Relaxed point defects in BiCoC3O3 (I41/amd)

Each is one defect in a periodic cell, named by the atoms that it adds and removes. Nearby atoms may have rearranged, and its site needn't be the most stable one. Unless it was free, the lattice is the bulk crystal's, which may come from another functional.

One Co vacancy (Bi16C48Co15O48, net moment 1 μB), relaxed in r2SCAN+rVV10:
127
Lattice="7.6571 7.6571 -4.5168 -7.6571 7.6571 4.5168 15.3142 -15.3142 9.0336" pbc="T T T"
O 5.355 7.114 -2.42
C 5.684 3.783 -2.152
C 5.363 8.195 -2.103
C 9.674 3.917 -2.042
Co 5.464 3.804 -0.414
Co 9.833 3.87 -0.298
C 4.407 5.189 -0.182
Bi 7.67 2.2 -0.072
C 4.451 2.399 -0.113
Bi 7.614 5.473 -0.079
O 3.672 6.067 -0.088
C 10.887 2.494 0.002
O 3.73 1.522 0.063
O 3.539 9.361 0.082
O 11.651 1.654 0.172
C 0.188 5.814 0.23
C 4.336 10.183 0.16
C 0.116 1.441 0.293
O 0.159 9.443 0.991
O 0.008 13.59 0.971
O -1.943 11.431 1.216
O 2.018 11.628 1.327
Co 0.158 5.986 1.979
O 2.488 -0.532 2.069
O 5.27 7.779 2.088
O 5.395 -0.167 2.187
O 9.87 -0.082 2.192
C -1.238 7.03 2.194
C 6.231 0.606 2.343
C 8.998 0.649 2.35
C 13.834 0.609 2.324
Bi -1.43 3.765 2.275
Bi 5.878 3.831 2.32
Bi 1.942 3.934 2.275
C 6.13 7.044 2.281
C 1.503 7.063 2.327
O -2.109 7.768 2.312
C 13.267 -3.901 2.441
C 17.274 -3.753 2.393
Bi 9.206 3.87 2.408
O 12.977 -0.123 2.543
O 2.339 7.82 2.539
Co 7.597 1.668 2.639
Co 7.52 6.022 2.621
C 1.949 0.269 2.65
O 5.598 -3.672 3.257
O 9.539 -4.012 3.37
O 7.388 -5.893 3.587
O 7.707 -1.781 3.569
Co 17.482 -3.811 4.131
O -3.943 6.115 4.148
Co 13.102 -3.872 4.185
Bi 15.318 -5.477 4.419
C 18.541 -5.194 4.37
Bi 15.271 -2.208 4.402
C 7.622 1.83 4.382
C -3.227 5.266 4.44
C 7.479 5.859 4.364
O 19.303 -6.046 4.488
C 12.084 -5.263 4.528
C 12.034 -2.506 4.481
O 3.958 1.553 4.535
O 11.265 1.658 4.506
Bi -0.09 2.25 4.516
C 3.194 -2.406 4.578
O 11.26 -1.674 4.647
O 11.349 -6.122 4.734
C 7.468 -5.877 4.732
C 7.666 -1.803 4.717
C 3.189 2.389 4.705
C 12.037 2.494 4.664
Bi 0.018 5.48 4.693
O 3.945 6.031 4.703
O 3.924 -1.541 4.779
C 3.201 5.164 4.815
Co -2.231 3.896 4.888
Co 2.138 3.77 5.004
O 7.67 1.798 5.53
O 7.454 5.879 5.513
O 5.614 3.731 5.809
O 9.583 3.952 5.761
Co 7.561 -6.027 6.477
Co 7.638 -1.651 6.462
O 17.624 -7.749 6.576
O 13.05 0.114 6.613
C -2.074 3.958 6.625
O 13.138 -7.856 6.733
C 8.948 -7.079 6.732
Bi 9.236 -3.87 6.689
Bi 5.964 -3.808 6.737
O 2.086 0.194 6.746
C 1.917 3.698 6.74
C 16.75 -7.031 6.783
Bi 16.97 -3.814 6.847
C 6.263 -0.598 6.769
C 9.03 -0.619 6.76
C 13.909 -0.627 6.796
O 9.801 -7.834 6.88
C 13.98 -7.087 6.875
Bi 13.697 -3.857 6.891
C 1.237 -0.568 6.882
O 9.888 0.127 6.922
O 5.417 0.159 6.947
Co 15.358 -6.025 7.133
Co 15.307 -1.642 7.109
O 17.308 -11.642 7.769
O 13.385 -11.409 7.825
O 15.511 -9.461 8.116
O 15.238 -13.551 8.26
O 11.61 -1.651 8.826
O 11.618 -6.102 8.87
C 15.419 -5.859 8.877
C 15.318 -1.775 8.857
O 3.679 -1.553 8.947
C 10.877 -10.097 8.984
C 10.867 -5.254 9.063
C 10.867 -2.498 9.053
C 4.421 -2.407 9.139
O 11.63 -9.254 9.183
Bi 7.611 -5.47 9.172
Bi 7.666 -2.198 9.171
Co 9.83 -3.874 9.395
Co 5.454 -3.796 9.455
O 9.848 -7.472 11.122
C 9.665 -3.924 11.138
C 5.674 -3.772 11.194
C 9.017 -8.245 11.302

Pb in place of one Bi atom (Bi15C48Co16O48Pb, charge -1), loosely relaxed in r2SCAN+rVV10:
128
Lattice="-7.6571 -7.6571 -4.5168 7.6571 -7.6571 4.5168 -7.6571 -7.6571 13.5504" pbc="T T T"
C -6.295 -7.037 -2.355
O -5.457 -7.814 -2.141
Co -5.478 -11.476 -0.37
O -3.672 -6.058 -0.175
C -4.435 -12.861 -0.055
C -4.443 -10.083 -0.057
Bi -7.668 -9.822 -0.104
C -4.427 -5.198 0.03
C -0.014 -13.469 0.057
C -0.016 -9.479 0.143
O -3.695 -9.22 0.115
O 0.015 -5.832 1.001
O -0.002 -1.833 1.005
O 2.035 -3.824 1.245
O -1.989 -3.849 1.255
Co -0.003 -13.67 1.789
Co -0.011 -9.258 1.873
O -5.39 -7.528 2.144
C -1.361 -14.694 2.195
Bi -1.616 -11.492 2.207
Bi 1.604 -11.491 2.191
C -1.39 -8.238 2.233
C 1.377 -8.244 2.209
Bi -9.296 -11.491 2.348
C -6.258 -8.274 2.312
O -2.191 -15.469 2.442
Bi -5.997 -11.487 2.359
O -2.239 -7.478 2.45
O 2.236 -7.487 2.403
C -2.007 -3.834 2.412
C 2.015 -3.82 2.404
Co -7.648 -13.677 2.605
Co -7.652 -9.305 2.623
Co -2.191 -3.822 4.157
C -7.652 -13.511 4.348
O -3.979 -13.718 4.375
C -7.648 -9.479 4.365
O -4.066 -9.242 4.434
O 4.073 -9.244 4.387
Bi -0.005 -5.473 4.4
C -3.242 -5.198 4.471
O -4.01 -16.912 4.646
C -12.085 -12.874 4.557
C -3.224 -12.857 4.57
C -3.284 -10.083 4.609
C 3.291 -10.082 4.576
Bi 0 -9.899 4.606
O 3.974 -6.065 4.637
Pb 0.007 -13.235 4.687
O -4.009 -6.042 4.668
Co -2.236 -11.455 4.91
Co 2.245 -11.453 4.889
O -7.663 -13.524 5.506
O -7.651 -9.467 5.524
O -9.678 -11.488 5.777
O -5.684 -11.512 5.779
C -1.993 -11.495 6.634
C 2.007 -11.485 6.615
O 2.264 -7.803 6.632
C -9.042 -15.916 6.733
C -6.273 -15.918 6.738
O -2.268 -15.193 6.693
O -2.257 -7.792 6.65
C -1.391 -15.932 6.845
C -6.269 -7.064 6.754
C -1.384 -7.052 6.813
C 1.401 -7.054 6.806
O -9.894 -15.154 6.916
O -5.421 -15.159 6.932
C -9.67 -11.487 6.936
C -5.66 -11.505 6.935
O -5.418 -7.824 6.947
O -1.97 -11.519 7.799
O 1.98 -11.498 7.779
O 0.016 -13.571 8.043
O -0.004 -9.43 8.03
Co -9.839 -11.485 8.68
Co -5.471 -11.497 8.682
O -11.643 -16.902 8.857
O -3.665 -16.904 8.901
Bi -7.661 -13.13 8.943
Bi -7.653 -9.847 8.944
O -3.669 -6.074 8.902
C -10.881 -12.873 8.986
C -4.427 -12.878 8.998
C -4.422 -10.118 8.989
C 4.416 -10.099 8.976
C -4.425 -17.76 9.071
Bi -7.658 -17.506 9.137
O -11.627 -13.741 9.15
O -3.67 -13.732 9.19
C 0.013 -13.541 9.199
C 0.001 -9.451 9.186
O -3.659 -9.268 9.177
Co -5.465 -19.144 9.38
Co 0.005 -13.683 10.95
Co -0.001 -9.297 10.936
C -9.707 -19.135 11.119
C -5.618 -19.137 11.13
O -9.896 -15.486 11.148
O -5.432 -15.488 11.145
O -5.426 -7.507 11.14
Bi -1.631 -11.493 11.164
Bi 1.645 -11.489 11.175
C -9.048 -14.723 11.341
C -6.284 -14.728 11.336
C -1.378 -14.722 11.261
C -6.282 -8.261 11.336
O -2.232 -15.483 11.442
Bi -9.314 -11.49 11.409
Bi -6.031 -11.492 11.399
Co -7.662 -13.681 11.649
Co -7.662 -9.305 11.651
O -9.738 -19.128 12.274
O -5.588 -19.132 12.285
O -7.673 -21.121 12.443
O -7.672 -17.163 12.531
O -3.985 -13.722 13.369
C -7.655 -13.502 13.396
C -7.664 -9.479 13.399
C -3.218 -17.749 13.501
C -3.228 -12.868 13.563
C -3.229 -10.1 13.563
O -3.96 -16.878 13.664
Bi -0.001 -13.128 13.658
Co -2.192 -11.484 13.885
O -2.237 -15.154 15.667
C -1.389 -15.916 15.858

Pb in place of one Bi atom (Bi15C48Co16O48Pb, charge +1), loosely relaxed in r2SCAN+rVV10:
128
Lattice="-7.6571 -7.6571 -4.5168 7.6571 -7.6571 4.5168 -7.6571 -7.6571 13.5504" pbc="T T T"
C -6.185 -7.104 -2.183
O -5.304 -7.842 -2.083
Co -5.426 -11.486 -0.355
Bi -7.607 -9.856 -0.135
O -3.619 -6.11 -0.091
C -4.373 -12.864 -0.044
C -4.357 -10.121 -0.045
C -4.374 -5.257 0.09
C 0.039 -9.421 0.201
O -3.582 -9.285 0.157
C 0.001 -13.7 0.352
O 0.067 -5.898 0.946
O 0.004 -1.743 0.943
O -1.938 -3.867 1.24
O 2 -3.814 1.257
Co 0.041 -9.263 1.952
Co 0.025 -13.768 2.109
O -5.357 -7.47 2.143
Bi -1.576 -11.453 2.227
Bi 1.641 -11.461 2.222
C -1.35 -8.225 2.249
Bi -5.998 -11.452 2.336
C -6.236 -8.21 2.284
C 1.442 -8.239 2.251
C -1.419 -14.755 2.364
Bi -9.27 -11.463 2.351
O -2.21 -7.471 2.417
O 2.309 -7.495 2.426
C -1.958 -3.855 2.398
C 2.046 -3.829 2.413
O -2.303 -15.487 2.48
Co -7.624 -13.646 2.612
Co -7.642 -9.238 2.555
Co -2.143 -3.836 4.143
C -7.687 -9.422 4.3
O -3.997 -13.712 4.41
C -7.644 -13.482 4.361
O -3.948 -9.235 4.449
Bi 0.061 -5.463 4.41
C -12.108 -12.888 4.525
O 4.037 -9.268 4.517
C -3.192 -5.214 4.46
C -3.231 -12.871 4.601
Bi 0.041 -9.809 4.65
O -3.958 -16.926 4.659
Pb 0.024 -12.995 4.676
C -3.225 -10.108 4.659
C 3.307 -10.143 4.695
O -3.956 -6.061 4.652
O 4.049 -6.052 4.675
Co -2.169 -11.49 4.945
Co 2.234 -11.52 4.947
O -7.66 -13.5 5.517
O -7.728 -9.455 5.455
O -9.712 -11.515 5.742
O -5.671 -11.447 5.708
O -2.258 -15.128 6.61
O -2.195 -7.798 6.627
O 2.264 -7.8 6.647
C -9.078 -15.913 6.72
C -6.297 -15.917 6.729
C 2.062 -11.471 6.697
C -2.027 -11.421 6.697
C -6.313 -7.066 6.659
C -1.386 -15.87 6.767
O -5.456 -7.826 6.822
C -1.349 -7.031 6.818
C 1.418 -7.032 6.83
O -9.935 -15.157 6.897
O -5.435 -15.166 6.904
C -9.73 -11.508 6.899
C -5.687 -11.463 6.867
O 2.034 -11.467 7.851
O -2.032 -11.401 7.851
O -0.032 -13.454 7.988
O 0.021 -9.441 8.026
Co -9.901 -11.499 8.646
Co -5.528 -11.474 8.611
O -3.683 -6.071 8.837
O -11.664 -16.919 8.912
O -3.691 -16.942 8.887
Bi -7.7 -13.117 8.872
C -4.471 -12.851 8.917
C -4.494 -10.086 8.941
Bi -7.719 -9.851 8.88
C -10.944 -12.881 8.97
C 4.464 -10.114 8.976
C -4.455 -17.79 9.076
Bi -7.683 -17.523 9.126
O -3.703 -13.697 9.098
C -0.04 -13.477 9.148
O -3.746 -9.226 9.138
O -11.704 -13.73 9.169
C -0.007 -9.454 9.185
Co -5.508 -19.173 9.37
Co -0.041 -13.673 10.889
Co -0.029 -9.294 10.93
C -9.63 -19.182 11.125
C -5.714 -19.21 11.113
O -9.9 -15.498 11.138
O -5.433 -15.468 11.06
O -5.459 -7.486 11.095
C -1.435 -14.711 11.196
Bi -1.676 -11.472 11.178
Bi 1.607 -11.485 11.174
C -9.053 -14.727 11.302
C -6.285 -14.71 11.255
Bi -9.319 -11.494 11.347
Bi -6.038 -11.485 11.335
C -6.307 -8.253 11.27
O -2.294 -15.463 11.381
Co -7.669 -13.677 11.592
Co -7.689 -9.297 11.589
O -9.556 -19.2 12.281
O -5.763 -19.244 12.27
O -7.623 -17.071 12.597
O -7.678 -21.349 12.751
C -7.627 -13.527 13.34
C -7.666 -9.444 13.336
O -4.035 -13.718 13.399
C -3.304 -17.778 13.454
O -4.078 -16.936 13.624
Bi -0.034 -13.152 13.599
C -3.267 -12.874 13.59
C -3.251 -10.119 13.61
Co -2.2 -11.505 13.902
O -2.288 -15.166 15.648
C -1.426 -15.921 15.809

Pb in place of one Bi atom (Bi15C48Co16O48Pb, atomic moments summing to 1 μB), loosely relaxed in r2SCAN+rVV10:
128
Lattice="-7.6571 -7.6571 -4.5168 7.6571 -7.6571 4.5168 -7.6571 -7.6571 13.5504" pbc="T T T"
C -6.227 -7.062 -2.266
O -5.367 -7.819 -2.109
Co -5.443 -11.48 -0.363
Bi -7.629 -9.839 -0.114
O -3.634 -6.074 -0.118
C -4.393 -12.859 -0.047
C -4.392 -10.103 -0.046
O -3.631 -9.254 0.146
C -4.387 -5.218 0.075
C -0.007 -13.601 0.203
C 0.027 -9.438 0.18
O 0.066 -5.878 0.959
O 0.003 -1.763 0.963
O -1.934 -3.864 1.242
O 2.003 -3.804 1.251
Co 0.029 -9.254 1.921
Co 0.017 -13.704 1.96
O -5.393 -7.499 2.138
Bi -1.586 -11.456 2.228
Bi 1.632 -11.467 2.226
C -1.357 -8.222 2.243
C 1.425 -8.236 2.243
C -1.392 -14.714 2.286
C -6.257 -8.25 2.306
Bi -9.281 -11.487 2.352
Bi -5.999 -11.473 2.352
O -2.216 -7.468 2.426
O 2.292 -7.492 2.431
C -1.961 -3.849 2.4
C 2.027 -3.815 2.409
O -2.25 -15.468 2.468
Co -7.632 -13.668 2.611
Co -7.65 -9.285 2.604
Co -2.159 -3.834 4.143
C -7.678 -9.465 4.349
O -3.984 -13.703 4.398
C -7.647 -13.501 4.357
O -4.004 -9.226 4.447
Bi 0.038 -5.469 4.407
C -12.11 -12.886 4.54
O 4.073 -9.253 4.49
C -3.208 -5.211 4.462
O -3.973 -16.923 4.648
C -3.227 -12.851 4.592
C -3.26 -10.087 4.647
Bi 0.029 -9.847 4.636
Pb 0.016 -13.108 4.689
C 3.321 -10.111 4.671
O -3.975 -6.055 4.659
O 4.026 -6.051 4.663
Co -2.191 -11.463 4.938
Co 2.241 -11.482 4.941
O -7.66 -13.519 5.514
O -7.708 -9.466 5.506
O -9.701 -11.519 5.746
O -5.683 -11.475 5.724
O -2.252 -15.166 6.632
O -2.223 -7.8 6.637
O 2.274 -7.8 6.645
C -9.067 -15.918 6.726
C -6.29 -15.924 6.737
C 2.027 -11.473 6.683
C -2.003 -11.436 6.683
C -6.307 -7.063 6.701
C -1.386 -15.913 6.805
C -1.363 -7.046 6.815
C 1.415 -7.045 6.821
O -9.924 -15.16 6.903
O -5.43 -15.172 6.918
C -9.705 -11.511 6.904
C -5.682 -11.481 6.882
O -5.452 -7.823 6.876
O 1.998 -11.485 7.841
O -1.999 -11.434 7.841
O -0.031 -13.509 8.014
O 0.018 -9.429 8.032
Co -9.873 -11.5 8.65
Co -5.508 -11.485 8.627
O -11.658 -16.91 8.888
O -3.685 -16.938 8.889
Bi -7.685 -13.13 8.888
C -4.455 -12.861 8.934
C -4.473 -10.099 8.949
Bi -7.697 -9.852 8.889
O -3.689 -6.076 8.86
C -10.917 -12.881 8.97
C 4.45 -10.111 8.97
C -4.45 -17.786 9.075
Bi -7.674 -17.518 9.135
O -3.689 -13.708 9.12
O -3.721 -9.242 9.148
O -11.673 -13.736 9.16
C -0.034 -13.502 9.172
C -0.003 -9.453 9.189
Co -5.501 -19.165 9.375
Co -0.034 -13.676 10.917
Co -0.023 -9.299 10.936
C -9.657 -19.155 11.127
C -5.68 -19.185 11.122
O -9.896 -15.49 11.14
O -5.424 -15.477 11.078
O -5.45 -7.502 11.097
C -1.423 -14.711 11.228
Bi -1.666 -11.48 11.178
Bi 1.614 -11.49 11.179
C -9.045 -14.725 11.313
C -6.276 -14.719 11.274
C -6.299 -8.265 11.284
O -2.28 -15.466 11.414
Bi -9.319 -11.502 11.366
Bi -6.029 -11.49 11.352
Co -7.658 -13.684 11.607
Co -7.679 -9.307 11.609
O -9.62 -19.159 12.284
O -5.695 -19.202 12.28
O -7.683 -21.263 12.598
O -7.633 -17.098 12.573
O -4.022 -13.711 13.392
C -7.624 -13.519 13.353
C -7.666 -9.457 13.356
C -3.267 -17.775 13.464
O -4.028 -16.92 13.634
Bi -0.027 -13.142 13.631
C -3.257 -12.865 13.586
C -3.244 -10.108 13.594
Co -2.201 -11.493 13.9
O -2.272 -15.177 15.643
C -1.414 -15.933 15.819

Zr in place of one Bi atom (Bi31C96Co32O96Zr, charge -1), relaxed in r2SCAN+rVV10:
256
Lattice="15.3142 0 -9.0336 0 -15.3142 -9.0336 0 15.3142 -9.0336" pbc="T T T"
Co 15.088 1.851 -24.811
C 13.791 0.72 -24.701
O 13.009 -0.141 -24.63
Co 13.109 -3.929 -23.001
Bi 15.293 -5.564 -22.742
O 11.35 1.706 -22.705
C 12.155 -2.5 -22.632
C 12.052 2.602 -22.464
Bi 15.114 5.656 -22.537
O 11.46 -1.606 -22.384
Zr 15.216 2.441 -22.372
Co 12.99 4 -22.044
O 9.478 3.757 -21.34
O 14.031 0.682 -21.224
C 14.461 -0.335 -20.8
Co 7.649 -1.647 -20.699
O 13.068 -7.769 -20.522
Bi 9.302 -3.82 -20.47
C 6.264 -0.615 -20.358
C 9.037 -0.601 -20.412
C 13.452 3.737 -20.391
O 12.947 7.675 -20.446
C 13.938 -7.037 -20.312
Bi 13.763 -3.791 -20.335
C 13.864 8.359 -20.288
O 5.406 0.133 -20.156
O 9.896 0.157 -20.249
C 9.576 3.779 -20.188
Co 15.293 9.34 -19.974
O 13.522 3.572 -19.234
O 15.154 -9.536 -19.119
O 15.091 5.996 -19.035
Co 9.835 3.797 -18.451
Co 5.476 3.827 -18.437
O 11.692 -6.014 -18.29
O 11.653 -1.568 -18.3
C 10.916 -10.141 -18.241
Bi 7.636 2.169 -18.174
C 10.869 2.405 -18.15
C 10.927 5.153 -18.177
Bi 7.665 5.454 -18.169
C 15.264 9.459 -18.229
O 11.681 -9.283 -18.127
C 10.925 -5.175 -18.078
C 10.9 -2.42 -18.09
O 3.688 -1.619 -18.148
C 4.419 2.446 -18.126
O 11.635 9.272 -18.121
C 15.163 -9.447 -17.959
Bi 7.705 -5.478 -18
C 4.45 -2.474 -17.987
Bi 7.665 -2.193 -17.981
O 11.612 1.536 -17.971
O 11.719 5.979 -18.014
C 10.874 10.131 -17.97
O 3.669 1.588 -17.939
C 15.189 5.901 -17.888
Co 9.866 -3.806 -17.752
Co 5.503 -3.861 -17.717
O 15.299 -1.707 -17.311
O 15.297 -5.707 -17.107
O 0.069 -1.679 -17.083
O 15.225 9.393 -17.072
O 13.322 11.535 -16.863
O 13.295 -3.726 -16.815
Co 15.178 -9.129 -16.244
O 9.941 -7.531 -16.059
Co 15.288 5.988 -16.137
O 5.467 -7.473 -15.988
C 5.702 -3.933 -15.977
C 9.692 -3.791 -16.006
O 9.854 -0.198 -15.951
O 9.914 7.765 -15.954
C 9.652 11.561 -15.951
C 9.081 -8.281 -15.862
C 13.815 -8.062 -15.947
O 5.365 -0.135 -15.943
C 13.993 0.577 -15.917
Bi 13.716 3.756 -15.927
O 5.433 7.818 -15.949
Bi 9.339 -11.491 -15.765
Bi 13.502 -11.324 -15.775
C 6.313 -8.246 -15.826
C 2.014 -3.973 -15.791
O 13.122 -0.168 -15.755
C 6.235 0.606 -15.764
C 9.008 0.571 -15.767
Bi 1.433 3.943 -15.834
C 6.278 7.05 -15.762
C 9.046 7.023 -15.763
C 13.896 6.998 -15.782
O 12.952 -7.313 -15.748
C 13.294 -3.768 -15.658
Bi 5.989 3.822 -15.714
Bi 9.287 3.804 -15.732
C 13.294 11.453 -15.706
O 13.024 7.737 -15.598
Co 7.688 -9.301 -15.528
Co 7.636 1.628 -15.458
Co 7.653 5.996 -15.448
O 5.729 -4.006 -14.822
O 9.675 -3.773 -14.848
O 1.508 -0.184 -14.755
O 9.652 11.586 -14.794
O 7.581 -1.837 -14.578
O 7.705 9.475 -14.586
O 7.799 -5.937 -14.516
C 0.861 0.81 -14.511
Co 2.225 -3.969 -14.053
Co 13.121 -3.798 -13.912
Bi 0.09 -2.302 -13.867
C 7.623 -13.535 -13.758
C 7.7 -9.421 -13.779
C 3.289 -2.589 -13.78
O 11.359 1.527 -13.782
O 4.002 -9.254 -13.706
Bi 15.299 -5.462 -13.668
C 3.254 -5.352 -13.698
O 3.708 1.746 -13.665
C 7.632 1.813 -13.715
C 7.654 5.802 -13.706
O 3.969 6.093 -13.695
C 12.06 -5.168 -13.6
C 12.094 -2.411 -13.585
O 4.068 -1.75 -13.618
C 12.123 2.368 -13.56
O 11.366 5.976 -13.633
C 12.035 10.03 -13.641
C 3.21 10.086 -13.628
C 3.247 -10.109 -13.511
O 4.012 -6.195 -13.468
C 12.127 5.121 -13.458
O 11.237 9.212 -13.453
O 11.059 -9.154 -13.371
O 11.275 -5.997 -13.411
C 7.732 -5.889 -13.361
C 7.616 -1.838 -13.421
O 11.344 -1.55 -13.391
C 2.912 2.564 -13.448
C 3.164 5.299 -13.448
O 3.964 9.229 -13.438
C 7.689 9.474 -13.428
C 7.611 13.519 -13.411
C 11.852 -9.976 -13.166
Co 13.173 3.729 -13.193
Co 1.993 4.015 -13.109
O 7.573 -13.591 -12.603
O 7.7 -9.355 -12.623
O 7.625 1.816 -12.557
O 7.657 5.788 -12.548
O 9.698 3.744 -12.361
O 5.705 -11.431 -12.304
O 5.562 3.802 -12.347
Co 7.651 -1.652 -11.678
Co 7.674 9.297 -11.685
Co 7.659 -6.011 -11.612
O 2.6 -0.047 -11.504
C 2.015 -11.493 -11.447
O 2.223 -7.888 -11.388
Bi 6.015 -3.834 -11.398
Bi 9.294 -3.826 -11.385
C 1.681 -0.735 -11.401
C 6.284 -0.591 -11.36
C 9.039 -0.606 -11.395
O 13.156 0.24 -11.387
C 13.383 3.592 -11.45
C 1.796 4.04 -11.384
O 2.212 7.512 -11.37
C 9.054 8.25 -11.374
C 6.285 8.256 -11.383
Bi 6.024 11.473 -11.409
C 6.269 -7.051 -11.322
Bi 1.704 -3.904 -11.338
O 5.414 -7.812 -11.152
C 1.384 -7.107 -11.23
C 9.034 -7.04 -11.23
Bi 13.684 -3.773 -11.191
Co 0.162 -1.599 -11.183
C 13.995 -0.542 -11.232
O 5.45 0.187 -11.171
O 9.895 0.155 -11.234
C 5.594 3.809 -11.19
C 9.687 3.762 -11.203
O 5.427 7.5 -11.21
O 9.904 7.487 -11.19
C 1.353 8.272 -11.228
Bi 1.647 11.483 -11.209
C 5.672 -11.462 -11.146
O 9.886 -7.782 -10.982
Co 0.025 -6.02 -10.966
O 1.979 -11.477 -10.292
O 13.436 3.457 -10.303
O 1.851 4.056 -10.222
O 0.375 1.658 -10.04
O 0.464 -13.876 -9.547
Co 9.847 3.794 -9.459
C 0.032 -1.731 -9.432
Co 5.459 3.819 -9.44
O 3.651 -6.023 -9.219
C 0.004 -5.773 -9.228
O 11.637 -1.576 -9.217
Bi 7.645 2.176 -9.189
Bi 7.673 5.439 -9.21
O 3.718 9.217 -9.235
C 0.06 13.573 -9.204
C 4.434 -10.099 -9.089
O 3.679 -1.553 -9.134
C 10.856 2.391 -9.108
C 4.392 2.458 -9.121
C 4.451 5.221 -9.102
C 4.414 -5.179 -9.009
C 4.431 -2.416 -8.972
C 10.877 -2.421 -9.005
Bi 7.646 -2.166 -8.951
C 4.466 10.074 -9.028
O 3.696 -9.229 -8.911
Bi 7.649 -5.441 -8.901
O 11.564 1.503 -8.9
O 3.61 1.624 -8.936
C 0.228 1.728 -8.893
O 3.719 6.092 -8.889
Co 5.466 -3.809 -8.676
Co 9.829 -3.793 -8.662
C 0.251 -13.722 -8.413
O 1.976 11.376 -7.915
O 2.005 -3.742 -7.804
Co 0.087 1.601 -7.149
O 5.413 -0.136 -6.97
C 1.284 -8.153 -6.901
C 5.64 -3.834 -6.932
O 9.889 -0.199 -6.888
Bi 1.661 3.838 -6.884
C 1.454 0.557 -6.791
C 6.279 0.612 -6.792
C 1.37 7.025 -6.839
O 2.18 -7.44 -6.702
C 9.051 0.586 -6.745
Bi 6.046 3.838 -6.72
O 2.239 7.778 -6.702
C 2.006 -3.79 -6.647
O 2.3 -0.209 -6.595
Co 7.667 1.639 -6.47
O 5.646 -3.862 -5.774
O 7.583 -1.77 -5.535
Co 2.188 -3.829 -4.903
O 4.063 1.611 -4.654
C 3.251 -2.467 -4.581
Bi 0.011 -2.182 -4.633
C 3.286 2.449 -4.469
O 4.031 -1.63 -4.395
Bi 0.071 2.137 -4.43
Bi 0.001 5.415 -4.386
Co 2.218 3.814 -4.161
O 2.328 0.1 -2.466
C 1.449 -0.622 -2.259
Co 0.04 -1.625 -1.924
